Relaxed point defects in Pr3TmO6 (R-3)

Each is one defect in a periodic cell, named by the atoms that it adds and removes. Nearby atoms may have rearranged, and its site needn't be the most stable one. Unless it was free, the lattice is the bulk crystal's, which may come from another functional.

Pr in place of one O atom (O35Pr19Tm6, charge -1, atomic moments summing to 1.1 μB), loosely relaxed in r2SCAN:
60
Lattice="5.0076 -8.6735 0 -5.0076 -8.6735 0 0 0 -11.6079" pbc="T T T"
O -1.215 -12.758 -10.864
O 2.003 -11.705 -10.781
O -0.797 -9.644 -10.771
O -3.759 -7.306 -10.498
O 3.329 -8.401 -10.199
Pr 0.881 -8.046 -10.234
Pr -2.391 -5.373 -10.156
O 0.655 -1.576 -10.178
Pr 1.566 -3.751 -10.11
Pr -0.716 -14.821 -9.716
Tm 0.018 -11.406 -9.65
Pr 3.504 -10.65 -9.157
O 1.762 -5.99 -9.232
Pr -2.625 -8.904 -9.078
O -1.041 -7.109 -9.14
O -0.61 -4.162 -9.075
O 0.824 -13.271 -8.654
O -1.934 -11.213 -8.54
O 1.233 -9.892 -8.507
Pr 2.874 -7.821 -7.747
Tm 0.062 -5.795 -7.739
O 3.76 -10.224 -6.795
O -2.951 -8.992 -6.741
Pr 0.894 -13.958 -6.384
O -1.7 -5.605 -6.397
Pr -2.448 -11.262 -6.262
O 0.698 -7.439 -6.342
O 1.034 -4.427 -6.307
Pr 1.426 -9.779 -6.03
Tm -4.891 -8.764 -5.659
Pr -1.496 -7.75 -5.298
Pr -0.977 -3.541 -5.337
O -1.059 -12.96 -5.231
O 1.686 -11.996 -5.174
Pr 2.4 -6.024 -5.165
O -0.756 -10.018 -5.094
O 3.014 -8.402 -4.7
O -3.801 -7.12 -4.655
O 0.761 -1.929 -4.676
Tm -0.02 -11.673 -3.817
O -1.211 -7.361 -2.99
O -0.776 -4.011 -3.04
O 1.953 -6.03 -2.915
O 1.059 -10.237 -2.484
O 0.624 -13.2 -2.371
O -1.722 -11.399 -2.429
Pr 2.528 -8.349 -2.401
Pr -3.477 -6.719 -2.351
Pr 0.939 -2.386 -2.409
Tm -0.018 -5.793 -1.899
Pr 2.468 -11.913 -1.452
Pr -0.967 -9.303 -1.475
O -3.323 -8.98 -1.482
O -0.666 -15.793 -1.387
Pr -1.539 -13.549 -1.406
O 3.951 -10.062 -1.441
O 0.746 -7.647 -0.893
O -1.936 -5.501 -0.824
O 1.153 -4.228 -0.781
Tm 0.03 -0.073 -0.029

Pr in place of one O atom (O35Pr19Tm6, charge -3, atomic moments summing to 1 μB), relaxed in r2SCAN:
60
Lattice="5.0076 -8.6735 0 -5.0076 -8.6735 0 0 0 -11.6079" pbc="T T T"
Tm 0.016 -0.056 -11.51
O -1.225 -12.842 -10.849
O 1.962 -11.755 -10.846
O -0.729 -9.675 -10.797
Pr 0.943 -8.07 -10.264
O -3.83 -7.298 -10.248
Pr -2.413 -5.411 -10.229
Pr 1.534 -3.757 -10.122
O 3.352 -8.431 -10.01
O 0.64 -1.577 -10.027
Tm 0.043 -11.426 -9.683
Pr -0.774 -14.813 -9.582
O -1.009 -7.127 -9.235
O 1.763 -6.031 -9.223
O -0.643 -4.204 -9.173
Pr 3.436 -10.715 -9.15
Pr -2.53 -8.944 -9.123
O 0.854 -13.28 -8.682
O -1.91 -11.231 -8.629
O 1.219 -9.927 -8.496
Tm 0.017 -5.8 -7.796
Pr 2.853 -7.922 -7.581
O 3.777 -10.214 -6.822
O -2.93 -8.958 -6.815
O -1.714 -5.581 -6.479
O 1.019 -4.373 -6.496
Pr 0.903 -13.927 -6.391
O 0.667 -7.385 -6.373
Pr -2.402 -11.235 -6.348
Pr 1.492 -9.787 -5.77
Tm -4.901 -8.805 -5.382
O -1.088 -12.943 -5.251
Pr -1.501 -7.736 -5.346
Pr -0.964 -3.501 -5.327
Pr 2.262 -5.866 -5.166
O 1.658 -12.09 -5.146
O -0.786 -10.008 -5.101
O 3.042 -8.075 -5.001
O -3.753 -6.992 -4.808
O 0.939 -2.086 -4.803
Tm -0.078 -11.686 -3.813
O -0.695 -4.026 -3.052
O -1.268 -7.369 -3.017
O 1.973 -6.101 -2.895
O 1.099 -10.198 -2.635
Pr 2.802 -8.424 -2.567
Pr -3.609 -6.85 -2.457
Pr 0.852 -2.154 -2.493
O 0.561 -13.24 -2.397
O -1.752 -11.343 -2.42
Tm -0.012 -5.812 -1.894
Pr 2.486 -11.939 -1.565
Pr -0.915 -9.262 -1.508
Pr -1.615 -13.53 -1.417
O 3.92 -10.114 -1.15
O -3.233 -8.935 -1.184
O -0.712 -15.732 -1.141
O 0.755 -7.642 -0.87
O -1.959 -5.516 -0.864
O 1.121 -4.265 -0.737

Pr in place of one O atom (O35Pr19Tm6, charge +2, atomic moments summing to 0.7 μB), loosely relaxed in r2SCAN:
60
Lattice="5.0076 -8.6735 0 -5.0076 -8.6735 0 0 0 -11.6079" pbc="T T T"
Tm 0.018 -0.07 -11.606
O -1.165 -12.877 -10.842
O 2.006 -11.757 -10.769
O -0.738 -9.683 -10.778
Pr 0.889 -8.064 -10.301
O -3.812 -7.312 -10.349
Pr -2.368 -5.415 -10.196
Pr 1.582 -3.758 -10.104
O 0.666 -1.593 -10.149
O 3.344 -8.417 -10.049
Pr -0.7 -14.809 -9.666
Tm 0.058 -11.436 -9.641
Pr 3.509 -10.738 -9.191
O -0.992 -7.123 -9.194
Pr -2.527 -8.964 -9.144
O 1.826 -6.042 -9.067
O -0.577 -4.2 -9.141
O 0.844 -13.334 -8.636
O -1.899 -11.245 -8.555
O 1.274 -9.908 -8.466
Pr 2.76 -7.851 -7.725
Tm 0.002 -5.776 -7.741
O 3.783 -10.137 -6.881
O -3.023 -8.941 -6.825
O 0.732 -7.395 -6.394
O -1.696 -5.582 -6.366
Pr 0.955 -13.912 -6.343
Pr -2.461 -11.24 -6.291
O 1.034 -4.427 -6.309
Pr 1.409 -9.798 -6.012
Tm -4.891 -8.777 -5.623
O -1.058 -12.969 -5.293
Pr -1.522 -7.742 -5.302
Pr -0.953 -3.525 -5.301
O 1.694 -11.961 -5.183
O -0.753 -10.013 -5.157
Pr 2.375 -5.977 -5.118
O 3.025 -8.338 -4.799
O -3.814 -7.103 -4.685
O 0.755 -1.9 -4.66
Tm -0.059 -11.681 -3.813
O -1.228 -7.358 -3.016
O -0.777 -3.988 -3.031
O 1.934 -6.016 -2.936
O 1.06 -10.21 -2.565
O -1.742 -11.375 -2.45
O 0.598 -13.192 -2.391
Pr 2.54 -8.346 -2.423
Pr -3.503 -6.714 -2.367
Pr 0.921 -2.367 -2.367
Tm -0.047 -5.784 -1.91
Pr 2.442 -11.901 -1.47
Pr -0.974 -9.288 -1.512
Pr -1.569 -13.528 -1.424
O 3.921 -10.03 -1.403
O -3.338 -8.951 -1.428
O -0.701 -15.752 -1.268
O 0.765 -7.645 -0.914
O -1.975 -5.518 -0.857
O 1.151 -4.239 -0.761

Pr in place of one O atom (O35Pr19Tm6, charge +4, atomic moments summing to 0.4 μB), loosely relaxed in r2SCAN:
60
Lattice="5.0076 -8.6735 0 -5.0076 -8.6735 0 0 0 -11.6079" pbc="T T T"
Pr 0.914 -14.029 -11.577
Tm 0.019 -0.086 -11.555
O -1.155 -13.142 -10.943
O -0.792 -9.776 -10.777
O 1.915 -12.102 -10.714
O 0.655 -1.587 -10.253
O 3.313 -8.466 -10.229
Pr 0.916 -8.125 -10.217
O -3.955 -7.237 -10.212
Pr 1.521 -3.808 -10.239
Tm -0.057 -11.511 -9.596
O 1.732 -6.027 -9.259
Pr 3.477 -10.65 -9.213
Pr -2.517 -9.076 -9.203
Pr -2.297 -5.458 -9.124
Pr -1.052 -15.153 -9.042
O -0.467 -4.124 -9.006
O -0.932 -7.296 -8.945
O -2.002 -11.367 -8.606
O 1.218 -10.039 -8.617
O 0.571 -13.418 -8.495
Tm 0.315 -5.834 -7.674
O 3.787 -10.275 -6.956
O -3.06 -9.008 -6.952
O -0.842 -15.565 -6.836
O -1.799 -5.52 -6.78
Pr -2.47 -11.288 -6.271
Pr 1.549 -9.641 -6.284
O 0.723 -7.419 -6.29
Pr 0.808 -13.853 -6.186
O 1.111 -4.511 -6.214
Tm -0.017 -0.068 -5.86
Pr -1.501 -7.812 -5.535
Pr -0.946 -3.504 -5.428
O -0.64 -10.011 -5.304
O 1.701 -11.85 -5.191
Pr 2.493 -6.199 -5.207
O -1.085 -12.972 -5.079
O -3.763 -7.121 -4.891
O 0.732 -1.863 -4.808
O 3.065 -8.515 -4.653
Tm -0.005 -11.509 -3.85
O -1.205 -7.351 -3.195
O -0.795 -3.91 -3.119
O 1.927 -6.113 -2.971
Pr -3.389 -6.769 -2.711
O -1.8 -11.233 -2.539
Pr 0.861 -2.195 -2.546
O 1.024 -10.237 -2.382
Pr 2.405 -8.401 -2.411
O 0.574 -13.216 -2.235
Tm -0.08 -5.793 -1.984
Pr -1.803 -13.369 -1.68
Pr 2.618 -11.852 -1.547
O -3.398 -8.765 -1.496
O 3.929 -9.916 -1.419
Pr -1.02 -9.225 -1.44
O -2.03 -5.546 -1.019
O 0.654 -7.604 -0.873
O 1.068 -4.111 -0.935

Pr in place of one O atom (O35Pr19Tm6, charge -2, atomic moments summing to 0.6 μB), relaxed in r2SCAN:
60
Lattice="5.0076 -8.6735 0 -5.0076 -8.6735 0 0 0 -11.6079" pbc="T T T"
Tm 0.013 -0.054 -11.528
O -1.216 -12.853 -10.841
O 1.967 -11.751 -10.831
O -0.742 -9.674 -10.8
Pr 0.933 -8.067 -10.268
O -3.83 -7.297 -10.277
Pr -2.414 -5.407 -10.218
Pr 1.54 -3.757 -10.121
O 0.647 -1.576 -10.06
O 3.352 -8.424 -10.026
Tm 0.041 -11.423 -9.671
Pr -0.771 -14.816 -9.574
Pr 3.447 -10.709 -9.157
O -1.015 -7.123 -9.231
O 1.767 -6.029 -9.21
O -0.638 -4.2 -9.166
Pr -2.537 -8.943 -9.12
O 0.852 -13.286 -8.661
O -1.915 -11.234 -8.622
O 1.224 -9.919 -8.491
Tm 0.016 -5.801 -7.79
Pr 2.838 -7.925 -7.59
O 3.779 -10.203 -6.814
O -2.947 -8.955 -6.812
O -1.713 -5.584 -6.451
O 1.015 -4.378 -6.47
Pr 0.916 -13.942 -6.38
O 0.672 -7.397 -6.377
Pr -2.406 -11.236 -6.338
Pr 1.469 -9.791 -5.798
Tm -4.908 -8.812 -5.438
O -1.075 -12.953 -5.259
Pr -1.498 -7.742 -5.339
Pr -0.96 -3.499 -5.326
O 1.667 -12.086 -5.152
Pr 2.271 -5.875 -5.158
O -0.795 -10.01 -5.09
O 3.036 -8.092 -4.987
O 0.947 -2.058 -4.769
O -3.772 -7.044 -4.748
Tm -0.072 -11.687 -3.819
O -1.249 -7.362 -3.012
O -0.711 -4.022 -3.044
O 1.972 -6.081 -2.894
O 1.097 -10.186 -2.641
Pr 2.736 -8.405 -2.547
Pr 0.863 -2.23 -2.459
O 0.584 -13.22 -2.385
O -1.746 -11.36 -2.415
Pr -3.561 -6.793 -2.414
Tm -0.009 -5.809 -1.893
Pr 2.481 -11.922 -1.541
Pr -0.925 -9.272 -1.511
Pr -1.594 -13.531 -1.412
O -3.27 -8.938 -1.281
O -0.688 -15.749 -1.216
O 3.915 -10.093 -1.181
O 0.778 -7.656 -0.895
O -1.974 -5.522 -0.874
O 1.126 -4.23 -0.766

Pr in place of one O atom (O35Pr19Tm6, charge -4, atomic moments summing to 0.6 μB), loosely relaxed in r2SCAN:
60
Lattice="5.0076 -8.6735 0 -5.0076 -8.6735 0 0 0 -11.6079" pbc="T T T"
Tm 0.002 -0.053 -11.505
O -1.205 -12.842 -10.807
O 1.958 -11.745 -10.826
O -0.725 -9.674 -10.803
Pr 0.953 -8.068 -10.299
O -3.85 -7.28 -10.255
Pr -2.428 -5.403 -10.263
Pr 1.544 -3.739 -10.125
O 3.355 -8.441 -10.004
O 0.648 -1.564 -10.012
Tm 0.051 -11.407 -9.66
Pr -0.792 -14.813 -9.544
O -1.009 -7.119 -9.323
O 1.766 -6.027 -9.259
O -0.642 -4.213 -9.256
Pr 3.447 -10.729 -9.125
Pr -2.541 -8.911 -9.084
O 0.848 -13.265 -8.671
O -1.9 -11.198 -8.624
O 1.243 -9.886 -8.528
Tm 0.001 -5.801 -7.852
Pr 2.843 -7.957 -7.552
O 3.777 -10.204 -6.828
O -2.889 -8.961 -6.785
O -1.766 -5.599 -6.603
O 1.012 -4.337 -6.634
O 0.684 -7.445 -6.536
Pr 0.893 -13.934 -6.383
Pr -2.386 -11.247 -6.341
Pr 1.525 -9.782 -5.641
Tm -4.832 -8.821 -5.4
Pr -1.395 -7.68 -5.281
Pr -0.935 -3.606 -5.273
O -1.131 -12.972 -5.24
O 1.675 -12.14 -5.06
O -0.784 -10.025 -5.057
O 3.138 -7.993 -5.084
Pr 2.117 -5.878 -5.138
O -3.723 -7.006 -4.797
O 0.938 -2.162 -4.79
Tm -0.1 -11.728 -3.803
O -0.752 -3.9 -2.957
O -1.352 -7.413 -2.93
O 2.055 -6.073 -2.84
O 1.104 -10.215 -2.661
Pr 2.772 -8.386 -2.598
Pr 0.852 -2.162 -2.463
O -1.754 -11.362 -2.389
Pr -3.622 -6.846 -2.445
O 0.55 -13.243 -2.35
Tm -0.018 -5.811 -2.011
Pr 2.465 -11.915 -1.546
Pr -0.919 -9.272 -1.52
Pr -1.609 -13.539 -1.376
O -0.699 -15.75 -1.16
O -3.252 -8.951 -1.173
O 3.895 -10.084 -1.142
O 0.757 -7.646 -0.916
O -1.969 -5.509 -0.89
O 1.121 -4.262 -0.74

Tm in place of one O atom (O35Pr18Tm7, charge +1, atomic moments summing to 1.3 μB), loosely relaxed in r2SCAN:
60
Lattice="5.0076 -8.6735 0 -5.0076 -8.6735 0 0 0 -11.6079" pbc="T T T"
Tm 4.997 -8.667 -11.597
O -1.129 -13.109 -10.882
O 1.832 -12.002 -10.826
O -0.787 -9.755 -10.763
O -3.979 -7.133 -10.319
Pr 0.966 -8.117 -10.2
Pr 1.582 -3.776 -10.218
O 0.686 -1.548 -10.239
O 3.347 -8.48 -10.125
Pr -2.224 -5.445 -9.753
Tm -0.005 -11.507 -9.609
Pr 3.522 -10.649 -9.174
Pr -2.529 -9.019 -9.197
O 1.741 -6.002 -9.23
Pr -1.009 -15.109 -9.091
O -0.913 -7.273 -9.027
O -0.433 -4.093 -9.043
O 0.732 -13.423 -8.593
O -1.949 -11.32 -8.568
O 1.248 -10.033 -8.609
Tm 0.179 -5.808 -7.697
O -0.774 -15.578 -6.872
O 3.819 -10.298 -6.92
O -3.039 -8.992 -6.925
O -1.693 -5.544 -6.527
Pr 0.941 -13.884 -6.3
Pr -2.461 -11.263 -6.256
Pr 1.538 -9.651 -6.279
O 0.717 -7.42 -6.333
O 1.126 -4.487 -6.249
Tm -0.006 -0.049 -5.804
Pr -1.478 -7.787 -5.419
Pr -0.933 -3.529 -5.361
O -0.623 -10.021 -5.259
Pr 2.525 -6.188 -5.252
O -1.03 -12.964 -5.209
O 1.715 -11.87 -5.215
O -3.719 -7.121 -4.905
O 2.992 -8.555 -4.742
O 0.745 -1.861 -4.735
Tm 0.009 -11.59 -3.839
O -1.269 -7.401 -3.087
O 1.694 -6.106 -3.069
O -0.847 -3.962 -3.045
Pr -3.554 -6.779 -2.66
O -1.788 -11.307 -2.55
Pr 2.439 -8.339 -2.467
Pr 0.869 -2.265 -2.457
O 1.029 -10.237 -2.426
O 0.597 -13.174 -2.187
Tm -0.185 -5.821 -1.907
Pr -1.833 -13.538 -1.717
Pr 2.537 -11.834 -1.481
Pr -1.01 -9.267 -1.462
O -3.375 -8.874 -1.472
O 3.91 -9.935 -1.396
O 1.035 -4.192 -0.866
O 0.645 -7.615 -0.844
O -2.139 -5.561 -0.735
Tm 0.673 -13.971 -0.048

Tm in place of one O atom (O35Pr18Tm7, charge +3), relaxed in r2SCAN:
60
Lattice="5.0076 -8.6735 0 -5.0076 -8.6735 0 0 0 -11.6079" pbc="T T T"
Tm -0.008 -0.015 -11.598
O -1.125 -13.143 -10.933
O 1.79 -12.071 -10.857
O -0.78 -9.762 -10.74
O -4.022 -7.071 -10.423
O 3.338 -8.462 -10.154
Pr 0.957 -8.112 -10.184
Pr 1.568 -3.788 -10.196
O 0.683 -1.536 -10.219
Pr -2.214 -5.439 -9.773
Tm 0.001 -11.526 -9.609
Pr 3.52 -10.622 -9.154
Pr -2.511 -9.066 -9.182
O 1.732 -6 -9.217
Pr -1.011 -15.107 -9.083
O -0.97 -7.225 -9.05
O -0.495 -4.124 -9.065
O 0.771 -13.446 -8.602
O -1.953 -11.345 -8.577
O 1.254 -10.046 -8.606
Tm 0.178 -5.819 -7.671
O -0.766 -15.574 -6.876
O 3.821 -10.291 -6.919
O -3.023 -8.996 -6.916
O -1.695 -5.571 -6.499
Pr 0.946 -13.885 -6.29
Pr 1.559 -9.649 -6.272
O 0.712 -7.434 -6.337
O 1.127 -4.492 -6.265
Pr -2.451 -11.277 -6.243
Tm 0.009 -0.064 -5.836
Pr -1.483 -7.804 -5.419
Pr -0.934 -3.541 -5.355
O -0.605 -10.028 -5.276
Pr 2.51 -6.198 -5.288
O 1.72 -11.867 -5.205
O -1.032 -13.009 -5.127
O -3.774 -7.132 -4.833
O 0.749 -1.868 -4.755
O 3.064 -8.496 -4.682
Tm 0.014 -11.563 -3.852
O -1.235 -7.387 -3.072
O 1.774 -6.094 -3.056
O -0.84 -3.969 -3.034
Pr -3.463 -6.778 -2.654
O -1.803 -11.269 -2.57
Pr 0.851 -2.22 -2.491
O 1.018 -10.241 -2.4
Pr 2.393 -8.367 -2.442
O 0.563 -13.2 -2.169
Tm -0.156 -5.816 -1.902
Pr -1.898 -13.437 -1.749
Pr 2.555 -11.826 -1.491
O -3.38 -8.849 -1.488
O 3.901 -9.919 -1.413
Pr -1.014 -9.272 -1.431
O 1.048 -4.167 -0.862
O 0.658 -7.608 -0.834
O -2.133 -5.561 -0.723
Tm 0.659 -13.98 -0.115

Tm in place of one O atom (O35Pr18Tm7, charge +5), loosely relaxed in r2SCAN:
60
Lattice="5.0076 -8.6735 0 -5.0076 -8.6735 0 0 0 -11.6079" pbc="T T T"
Tm 0.034 -0.124 -11.516
O -1.148 -13.232 -10.99
O 1.799 -12.06 -10.838
O -0.795 -9.803 -10.748
O 0.906 -15.711 -10.571
O 3.337 -8.471 -10.216
Pr 0.947 -8.14 -10.192
Pr 1.552 -3.822 -10.199
O 0.683 -1.561 -10.192
Tm -0.01 -11.517 -9.565
Pr -2.193 -5.505 -9.59
O 1.725 -6.029 -9.253
Pr -2.488 -9.109 -9.152
Pr -1.028 -15.128 -9.084
Pr 3.499 -10.648 -9.139
O -0.491 -4.134 -9.065
O -0.952 -7.292 -9.006
O 0.742 -13.474 -8.636
O -1.968 -11.37 -8.586
O 1.24 -10.055 -8.608
Tm 0.239 -5.837 -7.657
O -0.786 -15.563 -6.863
O 3.81 -10.285 -6.927
O -3.033 -9.003 -6.92
O -1.73 -5.566 -6.644
Pr 0.911 -13.886 -6.289
Pr 1.564 -9.637 -6.281
O 0.731 -7.429 -6.305
Pr -2.475 -11.297 -6.246
O 1.125 -4.512 -6.239
Tm 0.002 -0.054 -5.844
Pr -1.489 -7.796 -5.488
Pr -0.947 -3.545 -5.398
O -0.613 -10.016 -5.287
O 1.709 -11.867 -5.183
Pr 2.523 -6.192 -5.242
O -1.047 -12.991 -5.112
O -3.758 -7.117 -4.826
O 0.728 -1.875 -4.797
O 3.066 -8.508 -4.665
Tm -0.014 -11.524 -3.911
O -1.177 -7.324 -3.108
O -0.831 -3.953 -3.055
O 1.923 -6.124 -2.945
Pr -3.312 -6.763 -2.654
O -1.843 -11.21 -2.579
Pr 0.81 -2.166 -2.563
Pr 2.281 -8.447 -2.481
O 0.966 -10.296 -2.365
O 0.503 -13.368 -2.066
Tm -0.098 -5.781 -1.875
Pr -1.883 -13.288 -1.724
Pr 2.61 -11.819 -1.515
O -3.445 -8.764 -1.521
O 3.873 -9.828 -1.446
Pr -1.042 -9.259 -1.395
O 1.04 -4.069 -0.89
O 0.644 -7.628 -0.839
O -2.06 -5.518 -0.737
Tm 0.809 -13.806 -0.004

Tm in place of one O atom (O35Pr18Tm7, charge -1, atomic moments summing to 0.9 μB), loosely relaxed in r2SCAN:
60
Lattice="5.0076 -8.6735 0 -5.0076 -8.6735 0 0 0 -11.6079" pbc="T T T"
Tm -0.01 -0.022 -11.531
O -1.117 -13.094 -10.907
O 1.834 -12.012 -10.813
O -0.765 -9.758 -10.784
O -3.977 -7.144 -10.271
Pr 1.587 -3.773 -10.251
Pr 0.987 -8.13 -10.219
O 0.679 -1.565 -10.175
O 3.354 -8.505 -10.049
Pr -2.232 -5.46 -9.711
Tm -0.003 -11.517 -9.629
O 1.75 -6.004 -9.261
Pr 3.512 -10.697 -9.16
Pr -2.521 -8.996 -9.206
Pr -1.012 -15.112 -9.083
O -0.857 -7.322 -9.012
O -0.386 -4.089 -9.03
O 0.673 -13.416 -8.576
O -1.938 -11.321 -8.586
O 1.232 -10.042 -8.596
Tm 0.183 -5.816 -7.738
O -0.78 -15.587 -6.855
O 3.807 -10.305 -6.901
O -3.034 -8.993 -6.922
O -1.703 -5.533 -6.596
Pr 0.929 -13.869 -6.31
Pr -2.457 -11.271 -6.287
Pr 1.539 -9.644 -6.277
O 0.71 -7.417 -6.326
O 1.134 -4.499 -6.274
Tm 0.003 -0.052 -5.722
Pr -1.476 -7.777 -5.43
Pr -0.927 -3.551 -5.385
O -0.625 -10.01 -5.271
O -1.036 -12.928 -5.248
O 1.715 -11.86 -5.223
Pr 2.523 -6.174 -5.237
O -3.688 -7.069 -4.961
O 2.971 -8.541 -4.756
O 0.763 -1.949 -4.811
Tm 0.009 -11.588 -3.832
O -1.31 -7.396 -3.099
O 1.647 -6.107 -3.077
O -0.849 -3.936 -3.065
Pr -3.658 -6.865 -2.694
O -1.8 -11.249 -2.587
O 1.059 -10.212 -2.461
Pr 2.534 -8.323 -2.463
Pr 0.845 -2.167 -2.497
O 0.595 -13.146 -2.202
Tm -0.202 -5.803 -1.909
Pr -1.831 -13.505 -1.731
Pr 2.522 -11.867 -1.483
Pr -0.991 -9.24 -1.473
O 3.884 -9.97 -1.272
O -3.317 -8.883 -1.299
O 0.657 -7.608 -0.857
O 0.987 -4.156 -0.877
O -2.133 -5.569 -0.721
Tm 0.679 -14.009 -0.054

Tm in place of one O atom (O35Pr18Tm7, charge -3, atomic moments summing to 0.9 μB), loosely relaxed in r2SCAN:
60
Lattice="5.0076 -8.6735 0 -5.0076 -8.6735 0 0 0 -11.6079" pbc="T T T"
Tm -0.023 -0.044 -11.506
O -1.19 -12.857 -10.769
O 1.959 -11.746 -10.823
O -0.704 -9.678 -10.787
Pr 0.977 -8.045 -10.328
Pr -2.427 -5.398 -10.285
O -3.866 -7.285 -10.238
Pr 1.559 -3.734 -10.108
O 0.675 -1.574 -10.058
O 3.379 -8.406 -9.89
Tm 0.089 -11.403 -9.621
Pr -0.798 -14.827 -9.536
O -0.995 -7.102 -9.359
O -0.615 -4.228 -9.287
O 1.809 -6.08 -9.176
Pr 3.478 -10.742 -9.147
Pr -2.501 -8.921 -9.129
O 0.817 -13.332 -8.695
O -1.876 -11.195 -8.612
O 1.32 -9.728 -8.544
Tm -0.008 -5.793 -7.855
Tm 2.701 -8.07 -7.505
O 3.852 -9.881 -7.008
O -2.928 -8.918 -6.833
O 0.77 -7.454 -6.627
O -1.732 -5.636 -6.564
O 1.031 -4.321 -6.639
Pr 0.985 -13.852 -6.358
Pr -2.393 -11.216 -6.342
Pr 1.538 -9.932 -5.623
Tm -4.85 -8.797 -5.489
O -1.123 -12.978 -5.289
Pr -1.364 -7.701 -5.277
O 3.117 -7.979 -5.249
Pr 2.142 -5.884 -5.161
Pr -0.924 -3.595 -5.24
O -0.773 -10.052 -5.055
O 1.703 -12.268 -4.775
O -3.706 -7.033 -4.762
O 0.941 -2.07 -4.764
Tm -0.155 -11.762 -3.76
O -1.353 -7.427 -2.937
O 2.038 -6.054 -2.885
O -0.721 -3.924 -2.943
O 1.031 -10.229 -2.633
Pr 2.701 -8.405 -2.63
O -1.809 -11.384 -2.352
Pr -3.609 -6.79 -2.425
Pr 0.838 -2.208 -2.424
O 0.496 -13.251 -2.271
Tm -0.028 -5.828 -2.028
Pr 2.445 -11.907 -1.599
Pr -0.938 -9.285 -1.512
Pr -1.637 -13.566 -1.342
O -0.732 -15.767 -1.167
O 3.867 -10.054 -1.165
O -3.31 -8.936 -1.229
O 0.789 -7.673 -0.962
O -1.997 -5.527 -0.923
O 1.106 -4.262 -0.726

Tm in place of one O atom (O35Pr18Tm7, charge +2, atomic moments summing to 0.9 μB), relaxed in r2SCAN:
60
Lattice="5.0076 -8.6735 0 -5.0076 -8.6735 0 0 0 -11.6079" pbc="T T T"
Tm -0.01 -0.02 -11.603
O -1.144 -13.134 -10.88
O 1.801 -12.029 -10.851
O -0.792 -9.764 -10.754
O -4.012 -7.125 -10.375
O 3.332 -8.477 -10.161
Pr 0.951 -8.124 -10.185
Pr 1.562 -3.785 -10.193
O 0.673 -1.551 -10.237
Pr -2.243 -5.451 -9.784
Tm -0.013 -11.522 -9.601
Pr 3.505 -10.65 -9.175
Pr -2.532 -9.035 -9.196
O 1.728 -6.014 -9.218
Pr -1.018 -15.12 -9.085
O -0.943 -7.27 -9.03
O -0.469 -4.103 -9.04
O 0.732 -13.439 -8.592
O -1.961 -11.325 -8.569
O 1.24 -10.044 -8.594
Tm 0.151 -5.816 -7.699
O -0.778 -15.574 -6.869
O 3.814 -10.281 -6.926
O -3.038 -8.984 -6.92
O -1.706 -5.568 -6.494
Pr 0.937 -13.883 -6.294
Pr -2.455 -11.27 -6.254
Pr 1.554 -9.639 -6.272
O 0.707 -7.422 -6.322
O 1.12 -4.489 -6.268
Tm 0.002 -0.059 -5.831
Pr -1.489 -7.798 -5.424
Pr -0.934 -3.534 -5.368
O -0.612 -10.023 -5.277
Pr 2.499 -6.181 -5.278
O -1.034 -12.991 -5.168
O 1.718 -11.858 -5.222
O -3.779 -7.126 -4.827
O 0.747 -1.865 -4.755
O 3.059 -8.491 -4.682
Tm 0.015 -11.58 -3.848
O -1.216 -7.389 -3.087
O -0.825 -3.976 -3.057
O 1.813 -6.095 -3.036
O -1.786 -11.274 -2.563
Pr -3.443 -6.764 -2.636
Pr 0.867 -2.247 -2.483
O 1.021 -10.24 -2.411
Pr 2.405 -8.366 -2.437
O 0.604 -13.184 -2.217
Tm -0.134 -5.808 -1.907
Pr -1.836 -13.447 -1.679
Pr 2.55 -11.847 -1.492
O -3.371 -8.858 -1.49
O 3.913 -9.93 -1.427
Pr -1.008 -9.271 -1.443
O 1.034 -4.16 -0.859
O 0.662 -7.614 -0.839
O -2.115 -5.567 -0.773
Tm 0.653 -13.975 -0.076

Tm in place of one O atom (O35Pr18Tm7, charge +4, atomic moments summing to 0.4 μB), loosely relaxed in r2SCAN:
60
Lattice="5.0076 -8.6735 0 -5.0076 -8.6735 0 0 0 -11.6079" pbc="T T T"
Tm -4.98 -8.698 -11.568
O -1.058 -13.227 -10.953
O 1.839 -12.218 -10.765
O -0.779 -9.787 -10.771
O -3.981 -7.033 -10.371
O 0.676 -1.533 -10.252
O 3.337 -8.44 -10.212
Pr 0.931 -8.117 -10.211
Pr 1.526 -3.799 -10.236
Tm -0.032 -11.539 -9.606
O 1.733 -6.004 -9.266
Pr 3.509 -10.625 -9.196
Pr -2.495 -9.074 -9.212
Pr -2.329 -5.442 -9.205
Pr -1.03 -15.097 -9.074
O -0.474 -4.108 -9.058
O -0.944 -7.278 -8.992
O -1.993 -11.355 -8.62
O 1.247 -10.053 -8.641
O 0.587 -13.373 -8.43
Tm 0.277 -5.831 -7.694
O 3.797 -10.283 -6.954
O -3.049 -9.011 -6.957
O -0.821 -15.564 -6.844
O -1.797 -5.524 -6.784
Pr -2.469 -11.294 -6.27
Pr 1.546 -9.653 -6.291
O 0.712 -7.428 -6.321
Pr 0.828 -13.863 -6.168
O 1.107 -4.512 -6.236
Tm -0.011 -0.064 -5.859
Pr -1.503 -7.813 -5.515
Pr -0.945 -3.516 -5.416
O -0.638 -10.017 -5.289
O 1.705 -11.848 -5.16
Pr 2.487 -6.207 -5.227
O -1.09 -12.981 -5.057
O -3.759 -7.141 -4.865
O 0.733 -1.875 -4.801
O 3.054 -8.522 -4.671
Tm -0.014 -11.516 -3.838
O -1.21 -7.36 -3.166
O -0.807 -3.933 -3.097
O 1.888 -6.123 -2.984
Pr -3.398 -6.793 -2.669
O -1.804 -11.26 -2.517
Pr 0.86 -2.208 -2.533
O 1.023 -10.249 -2.372
Pr 2.396 -8.408 -2.426
O 0.562 -13.228 -2.136
Tm -0.114 -5.807 -1.947
Pr -1.817 -13.409 -1.679
Pr 2.617 -11.853 -1.53
O -3.388 -8.806 -1.499
O 3.926 -9.904 -1.397
Pr -1.018 -9.246 -1.429
O -2.108 -5.565 -0.966
O 0.659 -7.615 -0.863
O 1.064 -4.128 -0.914
Tm 0.89 -13.939 -0.05
